Relaxed structures: Fm-3m TbAs(100) on Fm-3m CaS(100)

1 cell of TbAs(100) on 1 of CaS(100), with [01-1] along [011]; the film is strained by −2.4% and −2.4% in the plane and +0.8% along its normal. The learned potential PET-MAD placed the film on the substrate, for up to three pairs of terminations. DFT then relaxed up to 6 Å on each side of the interface, with the rest of the substrate held and the rest of the film rigid, and the same atoms of each slab alone.

The interface (4 As, 7 Ca, 7 S and 4 Tb atoms), relaxed in r2SCAN+rVV10:
22
Lattice="4.0193 0 0 0 4.0193 0 0 0 43.2" pbc="T T F"
S 2.013 2.008 7.231
Ca 0.003 4.017 7.312
Ca 2.012 2.009 10.071
S 0.001 4.019 10.106
Ca 0 0 12.928
S 2.01 2.01 12.928
S 0 0 15.771
Ca 2.01 2.01 15.771
Ca 0 0 18.613
S 2.01 2.01 18.613
S 0 0 21.436
Ca 2.01 2.009 21.454
S 2.01 2.009 24.289
Ca 0.001 4.018 24.263
Tb 2.011 2.008 27.164
As 0.001 4.018 27.175
As 2.012 2.007 30.1
Tb 0.002 4.017 30.099
Tb 2.012 2.007 33.042
As 0.002 4.017 33.011
Tb 0.001 0 35.852
As 2.012 2.009 36.005

The strained slab of Fm-3m TbAs(100) alone (4 As and 4 Tb atoms), relaxed in r2SCAN+rVV10:
8
Lattice="4.0193 0 0 0 4.0193 0 0 0 22.4" pbc="T T F"
As 4.018 0.001 6.765
Tb 2.007 2.012 6.921
Tb 4.018 4.019 9.724
As 2.007 2.009 9.765
As 0 4.016 12.642
Tb 2.011 2.006 12.672
Tb 0 4.018 15.482
As 2.011 2.008 15.635
